Relaxed structures from a DFT study of interstitial H at the Lomer edge dislocation in Si (Fd-3m)

They can include metastable forms and reference structures, such as a clean host or a free molecule. Learned potentials proposed many of the starting structures, and made any amorphous part.

The defect in the dipole's cell (HSi560, charge -3), relaxed in r2SCAN:
561
Lattice="19.118 -19.3038 -1.9265 19.1181 19.3038 1.9234 0 0 15.3992" pbc="T T T"
Si 19.199 -17.246 -0.002
Si 21.216 -15.865 -0.005
Si 17.386 -15.843 -0.004
Si 15.9 -11.673 -0.002
Si 19.635 -11.735 -0.005
Si 23.477 -11.732 -0.007
Si 12.125 -11.556 -0.003
Si 25.456 -10.368 -0.005
Si 10.193 -10.29 -0.001
Si 14.051 -10.292 -0.003
Si 17.791 -10.312 -0.004
Si 21.561 -10.343 -0.008
Si 8.278 -6.467 -0.001
Si 12.125 -6.465 -0.001
Si 15.84 -6.301 -0.003
Si 19.549 -6.186 -0.008
Si 23.408 -6.157 -0.009
Si 27.359 -6.042 -0.005
Si 31.276 -6.049 0
Si 10.201 -5.234 0
Si 6.493 -5.018 -0.001
Si 13.909 -5.015 -0.001
Si 17.596 -4.809 -0.007
Si 21.411 -4.793 -0.008
Si 25.305 -4.736 -0.007
Si 33.331 -4.739 0.001
Si 29.324 -4.59 -0.002
H 29.101 -1.425 -0.004
Si 9.01 -1.24 -0.001
Si 11.394 -1.236 0.001
Si 27.648 -0.954 -0.003
Si 5.411 -0.762 0
Si 14.987 -0.761 -0.004
Si 1.538 -0.706 0.001
Si 18.846 -0.697 -0.005
Si 35.894 -0.662 0
Si 22.777 -0.572 -0.006
Si 31.913 -0.532 -0.001
Si 18.847 -18.59 1.922
Si 17.581 -14.484 1.921
Si 21.4 -14.494 1.92
Si 19.535 -13.105 1.92
Si 23.402 -13.134 1.918
Si 15.834 -12.982 1.927
Si 10.198 -9.007 1.924
Si 14.056 -9.005 1.922
Si 17.795 -8.974 1.921
Si 21.564 -8.95 1.916
Si 25.455 -8.933 1.919
Si 29.313 -8.932 1.924
Si 8.264 -7.743 1.925
Si 12.131 -7.742 1.924
Si 15.902 -7.617 1.922
Si 19.643 -7.554 1.917
Si 23.482 -7.561 1.916
Si 27.383 -7.485 1.923
Si 10.203 -3.987 1.924
Si 6.587 -3.715 1.924
Si 13.82 -3.711 1.924
Si 17.408 -3.451 1.916
Si 21.238 -3.412 1.909
Si 25.169 -3.329 1.91
Si 33.458 -3.338 1.926
Si 8.512 -2.474 1.924
Si 11.892 -2.472 1.926
Si 4.986 -2.096 1.925
Si 15.422 -2.092 1.921
Si 19.216 -2.043 1.916
Si 23.073 -1.984 1.891
Si 35.565 -2.02 1.923
Si 31.554 -1.906 1.93
Si 7.945 1.898 1.923
Si 12.449 1.899 1.926
Si 3.941 2.026 1.923
Si 16.439 2.029 1.926
Si 20.292 2.063 1.917
Si 24.032 2.115 1.873
Si 34.513 2.1 1.919
Si 27.579 2.467 1.93
Si 31.008 2.507 1.933
Si 10.2 3.111 1.926
Si 6.048 3.344 1.921
Si 14.343 3.345 1.93
Si 18.282 3.439 1.928
Si 22.084 3.492 1.941
Si 25.655 3.716 1.927
Si 32.931 3.741 1.932
Si 29.281 3.981 1.923
Si 8.26 7.484 1.923
Si 12.128 7.482 1.927
Si 16.031 7.569 1.929
Si 19.867 7.572 1.928
Si 23.607 7.625 1.923
Si 27.377 7.75 1.922
Si 10.198 8.924 1.926
Si 14.057 8.929 1.929
Si 17.945 8.962 1.929
Si 21.718 8.988 1.925
Si 25.452 9.012 1.924
Si 23.681 12.999 1.923
Si 16.105 13.14 1.928
Si 19.973 13.112 1.927
Si 18.108 14.5 1.927
Si 21.926 14.491 1.925
Si 29.348 -3.196 1.988
Si 27.147 -2.004 2.016
Si 19.2 -17.247 3.848
Si 21.217 -15.865 3.845
Si 17.389 -15.84 3.847
Si 19.636 -11.735 3.845
Si 23.477 -11.732 3.843
Si 12.125 -11.555 3.847
Si 25.456 -10.368 3.844
Si 10.194 -10.287 3.85
Si 14.051 -10.291 3.847
Si 17.792 -10.31 3.848
Si 21.561 -10.343 3.841
Si 8.278 -6.466 3.849
Si 12.125 -6.465 3.848
Si 15.84 -6.301 3.847
Si 19.552 -6.183 3.838
Si 23.408 -6.16 3.84
Si 10.201 -5.234 3.849
Si 6.494 -5.018 3.849
Si 13.91 -5.015 3.849
Si 17.596 -4.809 3.841
Si 21.414 -4.79 3.835
Si 25.3 -4.733 3.837
Si 9.012 -1.239 3.849
Si 5.412 -0.762 3.85
Si 14.992 -0.762 3.845
Si 18.853 -0.706 3.843
Si 22.724 -0.665 3.837
Si 35.901 -0.665 3.848
Si 26.654 -0.541 3.836
Si 31.957 -0.545 3.847
Si 7.55 0.548 3.848
Si 3.604 0.673 3.848
Si 20.66 0.719 3.843
Si 24.511 0.794 3.812
Si 34.092 0.768 3.847
Si 28.118 1.242 3.847
Si 30.502 1.25 3.843
Si 10.196 4.574 3.85
Si 6.176 4.743 3.846
Si 25.597 5.028 3.844
Si 29.3 5.239 3.842
Si 8.238 6.039 3.848
Si 27.381 6.477 3.849
Si 31.226 6.471 3.845
Si 21.721 10.325 3.85
Si 25.457 10.298 3.848
Si 23.612 11.686 3.849
Si 22.117 15.849 3.85
Si 20.306 17.254 3.848
Si 15.902 -11.671 3.851
Si 31.296 -6.074 3.87
Si 27.355 -6.047 3.85
Si 33.335 -4.741 3.851
Si 29.35 -4.638 3.882
Si 11.396 -1.237 3.851
Si 1.54 -0.706 3.85
Si 12.855 0.552 3.851
Si 16.794 0.679 3.851
Si 14.213 4.741 3.854
Si 18.102 4.807 3.853
Si 21.899 4.837 3.859
Si 33.024 5.038 3.855
Si 12.158 6.038 3.853
Si 16.106 6.168 3.855
Si 19.956 6.212 3.86
Si 23.667 6.315 3.851
Si 14.057 10.361 3.853
Si 17.948 10.352 3.854
Si 16.031 11.737 3.853
Si 19.874 11.744 3.851
Si 12.137 11.809 3.854
Si 18.289 15.872 3.851
Si 18.847 -18.59 5.773
Si 17.582 -14.483 5.772
Si 21.399 -14.494 5.77
Si 19.536 -13.103 5.77
Si 23.402 -13.135 5.768
Si 15.829 -12.989 5.773
Si 10.199 -9.005 5.774
Si 14.056 -9.005 5.773
Si 17.797 -8.971 5.77
Si 21.563 -8.95 5.766
Si 25.452 -8.936 5.77
Si 29.312 -8.934 5.774
Si 8.264 -7.741 5.774
Si 12.132 -7.74 5.774
Si 15.902 -7.617 5.772
Si 19.645 -7.551 5.765
Si 23.481 -7.563 5.766
Si 27.378 -7.489 5.774
Si 10.203 -3.987 5.774
Si 6.588 -3.715 5.774
Si 13.82 -3.712 5.774
Si 17.407 -3.454 5.766
Si 21.226 -3.429 5.764
Si 25.162 -3.341 5.765
Si 33.458 -3.341 5.776
Si 29.311 -3.123 5.769
Si 8.513 -2.473 5.774
Si 11.893 -2.472 5.776
Si 4.986 -2.095 5.775
Si 15.423 -2.093 5.771
Si 19.216 -2.047 5.77
Si 23.066 -2.013 5.765
Si 35.564 -2.019 5.773
Si 27.051 -1.889 5.766
Si 31.561 -1.895 5.773
Si 7.946 1.898 5.773
Si 12.453 1.898 5.775
Si 3.942 2.025 5.773
Si 16.447 2.026 5.776
Si 20.302 2.055 5.771
Si 24.092 2.1 5.761
Si 34.52 2.102 5.772
Si 27.614 2.479 5.769
Si 30.996 2.481 5.771
Si 10.202 3.111 5.775
Si 6.049 3.343 5.771
Si 14.348 3.344 5.78
Si 18.291 3.437 5.777
Si 22.107 3.468 5.774
Si 25.689 3.724 5.769
Si 32.921 3.725 5.773
Si 29.304 3.994 5.77
Si 8.26 7.483 5.772
Si 12.129 7.481 5.777
Si 16.032 7.568 5.779
Si 19.865 7.575 5.782
Si 23.607 7.629 5.775
Si 27.378 7.753 5.774
Si 10.198 8.923 5.776
Si 14.057 8.929 5.779
Si 17.944 8.964 5.781
Si 21.717 8.989 5.776
Si 25.453 9.015 5.775
Si 23.682 13.001 5.773
Si 16.108 13.14 5.778
Si 19.974 13.113 5.776
Si 18.109 14.5 5.776
Si 21.926 14.492 5.774
Si 19.2 -17.247 7.698
Si 21.217 -15.865 7.695
Si 17.389 -15.84 7.697
Si 15.903 -11.67 7.694
Si 19.636 -11.735 7.695
Si 23.475 -11.734 7.693
Si 12.125 -11.555 7.7
Si 25.453 -10.372 7.694
Si 10.194 -10.287 7.698
Si 14.051 -10.291 7.698
Si 17.793 -10.309 7.694
Si 21.561 -10.342 7.692
Si 8.278 -6.466 7.7
Si 12.125 -6.465 7.699
Si 15.839 -6.302 7.697
Si 19.547 -6.188 7.691
Si 23.404 -6.164 7.691
Si 27.35 -6.039 7.694
Si 31.274 -6.043 7.699
Si 10.201 -5.234 7.7
Si 6.493 -5.017 7.699
Si 13.909 -5.015 7.699
Si 17.596 -4.81 7.693
Si 21.409 -4.797 7.693
Si 25.295 -4.737 7.693
Si 33.331 -4.739 7.7
Si 29.313 -4.575 7.697
Si 9.012 -1.239 7.699
Si 11.396 -1.237 7.701
Si 5.412 -0.762 7.7
Si 14.993 -0.762 7.696
Si 1.54 -0.707 7.701
Si 18.853 -0.708 7.695
Si 22.719 -0.669 7.693
Si 35.901 -0.665 7.699
Si 26.654 -0.546 7.695
Si 31.954 -0.543 7.698
Si 7.551 0.548 7.698
Si 12.857 0.551 7.701
Si 3.604 0.673 7.698
Si 16.796 0.678 7.703
Si 20.661 0.716 7.699
Si 24.519 0.775 7.698
Si 34.092 0.768 7.697
Si 28.111 1.247 7.696
Si 30.496 1.249 7.698
Si 10.197 4.573 7.7
Si 6.176 4.742 7.696
Si 14.216 4.739 7.704
Si 18.107 4.804 7.702
Si 21.918 4.819 7.7
Si 25.602 5.023 7.697
Si 33.017 5.027 7.698
Si 29.308 5.239 7.697
Si 8.238 6.038 7.698
Si 12.159 6.035 7.703
Si 16.11 6.164 7.703
Si 19.967 6.201 7.702
Si 23.673 6.312 7.698
Si 27.386 6.474 7.697
Si 31.23 6.474 7.697
Si 21.721 10.327 7.7
Si 25.457 10.302 7.698
Si 14.062 10.354 7.71
Si 17.947 10.356 7.703
Si 16.03 11.738 7.703
Si 19.874 11.746 7.701
Si 23.612 11.688 7.698
Si 12.143 11.796 7.714
Si 22.116 15.848 7.7
Si 18.289 15.871 7.702
Si 20.305 17.254 7.699
Si 18.847 -18.591 9.623
Si 17.581 -14.484 9.623
Si 21.399 -14.494 9.621
Si 19.535 -13.104 9.62
Si 23.401 -13.135 9.618
Si 15.833 -12.982 9.618
Si 10.198 -9.007 9.624
Si 14.056 -9.005 9.623
Si 17.795 -8.974 9.621
Si 21.563 -8.95 9.617
Si 25.451 -8.936 9.616
Si 29.311 -8.933 9.62
Si 8.264 -7.743 9.624
Si 12.131 -7.742 9.624
Si 15.902 -7.617 9.622
Si 19.643 -7.553 9.619
Si 23.48 -7.562 9.618
Si 27.377 -7.489 9.617
Si 10.203 -3.987 9.625
Si 6.588 -3.715 9.624
Si 13.82 -3.712 9.624
Si 17.407 -3.454 9.617
Si 21.225 -3.428 9.617
Si 25.161 -3.34 9.618
Si 33.458 -3.341 9.626
Si 29.31 -3.123 9.624
Si 8.513 -2.473 9.623
Si 11.893 -2.472 9.626
Si 4.986 -2.095 9.624
Si 15.423 -2.093 9.622
Si 19.215 -2.046 9.623
Si 23.065 -2.012 9.623
Si 35.564 -2.019 9.625
Si 27.051 -1.889 9.626
Si 31.561 -1.895 9.624
Si 7.946 1.898 9.623
Si 12.453 1.898 9.625
Si 3.942 2.025 9.623
Si 16.447 2.027 9.627
Si 20.3 2.055 9.625
Si 24.091 2.1 9.633
Si 34.519 2.102 9.623
Si 27.613 2.479 9.623
Si 30.995 2.481 9.625
Si 10.202 3.111 9.626
Si 6.049 3.343 9.621
Si 14.348 3.344 9.631
Si 18.29 3.438 9.63
Si 22.106 3.468 9.627
Si 25.689 3.724 9.624
Si 32.92 3.725 9.622
Si 29.304 3.994 9.624
Si 8.259 7.481 9.622
Si 12.129 7.479 9.626
Si 16.037 7.562 9.629
Si 19.865 7.575 9.621
Si 23.608 7.628 9.622
Si 27.378 7.753 9.621
Si 10.196 8.921 9.625
Si 14.064 8.918 9.628
Si 17.945 8.964 9.625
Si 21.718 8.989 9.623
Si 25.453 9.015 9.621
Si 23.681 13.001 9.624
Si 16.106 13.14 9.628
Si 19.973 13.113 9.627
Si 18.107 14.5 9.626
Si 21.926 14.492 9.625
Si 19.198 -17.246 11.548
Si 21.215 -15.865 11.545
Si 17.385 -15.843 11.547
Si 15.9 -11.673 11.547
Si 19.635 -11.735 11.545
Si 23.477 -11.732 11.543
Si 12.125 -11.556 11.55
Si 25.455 -10.368 11.544
Si 10.193 -10.29 11.549
Si 14.051 -10.292 11.548
Si 17.791 -10.312 11.546
Si 21.561 -10.343 11.542
Si 8.278 -6.467 11.549
Si 12.125 -6.465 11.549
Si 15.84 -6.301 11.547
Si 19.551 -6.184 11.544
Si 23.407 -6.16 11.542
Si 31.295 -6.073 11.529
Si 27.353 -6.047 11.538
Si 10.201 -5.234 11.549
Si 6.493 -5.018 11.548
Si 13.909 -5.015 11.549
Si 17.596 -4.809 11.544
Si 21.413 -4.789 11.549
Si 25.298 -4.732 11.549
Si 33.335 -4.742 11.549
Si 29.348 -4.636 11.513
Si 9.012 -1.239 11.549
Si 5.412 -0.762 11.55
Si 14.992 -0.761 11.546
Si 18.853 -0.705 11.547
Si 22.722 -0.664 11.549
Si 31.956 -0.545 11.55
Si 7.55 0.548 11.548
Si 3.604 0.672 11.548
Si 34.091 0.768 11.548
Si 28.117 1.242 11.545
Si 6.175 4.742 11.546
Si 21.897 4.839 11.54
Si 25.596 5.028 11.549
Si 33.023 5.038 11.54
Si 8.237 6.038 11.548
Si 19.954 6.213 11.544
Si 23.666 6.315 11.545
Si 27.381 6.477 11.545
Si 31.225 6.471 11.549
Si 21.721 10.324 11.549
Si 25.457 10.298 11.548
Si 14.062 10.354 11.545
Si 23.612 11.686 11.548
Si 12.143 11.797 11.538
Si 20.305 17.254 11.549
Si 11.396 -1.236 11.551
Si 1.54 -0.706 11.551
Si 35.9 -0.665 11.55
Si 26.652 -0.54 11.555
Si 12.856 0.552 11.552
Si 16.795 0.68 11.554
Si 20.66 0.72 11.555
Si 24.509 0.795 11.582
Si 30.501 1.25 11.553
Si 10.196 4.573 11.55
Si 14.213 4.74 11.554
Si 18.102 4.807 11.553
Si 29.3 5.238 11.552
Si 12.157 6.036 11.553
Si 16.107 6.165 11.556
Si 17.949 10.351 11.552
Si 16.032 11.735 11.551
Si 19.875 11.744 11.551
Si 22.116 15.848 11.55
Si 18.288 15.871 11.552
Si 29.347 -3.194 13.407
Si 27.144 -2.001 13.377
Si 18.844 -18.591 13.472
Si 17.58 -14.484 13.471
Si 21.399 -14.494 13.47
Si 19.534 -13.104 13.469
Si 23.402 -13.134 13.468
Si 15.829 -12.987 13.472
Si 10.198 -9.007 13.473
Si 14.057 -9.005 13.472
Si 17.795 -8.974 13.471
Si 21.564 -8.95 13.467
Si 25.454 -8.933 13.468
Si 29.313 -8.932 13.471
Si 8.263 -7.744 13.474
Si 12.131 -7.742 13.473
Si 15.902 -7.616 13.472
Si 19.642 -7.554 13.467
Si 23.481 -7.561 13.468
Si 27.382 -7.485 13.469
Si 10.203 -3.987 13.474
Si 6.587 -3.716 13.473
Si 13.819 -3.711 13.474
Si 17.408 -3.451 13.467
Si 21.237 -3.412 13.473
Si 25.167 -3.328 13.475
Si 33.458 -3.339 13.475
Si 8.512 -2.474 13.473
Si 11.892 -2.472 13.476
Si 4.986 -2.096 13.474
Si 15.422 -2.092 13.472
Si 19.215 -2.042 13.475
Si 23.072 -1.983 13.496
Si 35.565 -2.02 13.475
Si 31.554 -1.906 13.467
Si 7.945 1.898 13.473
Si 12.449 1.899 13.475
Si 3.941 2.026 13.473
Si 16.439 2.03 13.476
Si 20.291 2.063 13.478
Si 24.028 2.118 13.519
Si 34.513 2.1 13.476
Si 27.578 2.465 13.463
Si 31.008 2.507 13.463
Si 10.2 3.111 13.476
Si 6.048 3.344 13.471
Si 14.343 3.346 13.481
Si 18.282 3.439 13.479
Si 22.081 3.495 13.458
Si 25.654 3.716 13.465
Si 32.93 3.74 13.463
Si 29.28 3.98 13.472
Si 8.259 7.484 13.472
Si 12.128 7.482 13.476
Si 16.031 7.569 13.478
Si 19.866 7.572 13.475
Si 23.607 7.625 13.473
Si 27.377 7.75 13.473
Si 10.197 8.924 13.474
Si 14.057 8.93 13.477
Si 17.945 8.962 13.477
Si 21.717 8.988 13.474
Si 25.452 9.012 13.473
Si 23.682 12.999 13.473
Si 16.109 13.138 13.477
Si 19.974 13.112 13.476
Si 18.11 14.499 13.476
Si 21.927 14.491 13.475
Si 7.549 0.548 15.398
Si 12.852 0.552 15.401
Si 3.603 0.673 15.397
Si 16.788 0.68 15.401
Si 20.663 0.711 15.398
Si 24.623 0.823 15.393
Si 34.072 0.758 15.397
Si 28.116 1.284 15.396
Si 30.51 1.312 15.398
Si 10.196 4.574 15.4
Si 6.175 4.743 15.396
Si 14.212 4.742 15.404
Si 18.1 4.809 15.402
Si 21.902 4.83 15.399
Si 25.599 5.018 15.396
Si 33.018 5.031 15.397
Si 29.299 5.231 15.397
Si 8.238 6.039 15.398
Si 12.157 6.038 15.403
Si 16.105 6.169 15.405
Si 19.959 6.208 15.402
Si 23.67 6.309 15.398
Si 27.38 6.471 15.397
Si 31.223 6.467 15.396
Si 21.72 10.324 15.399
Si 25.456 10.298 15.398
Si 14.057 10.361 15.402
Si 17.948 10.352 15.403
Si 16.031 11.736 15.403
Si 19.874 11.744 15.401
Si 23.612 11.685 15.398
Si 12.136 11.809 15.399
Si 22.117 15.848 15.4
Si 18.29 15.871 15.402
Si 20.306 17.253 15.399
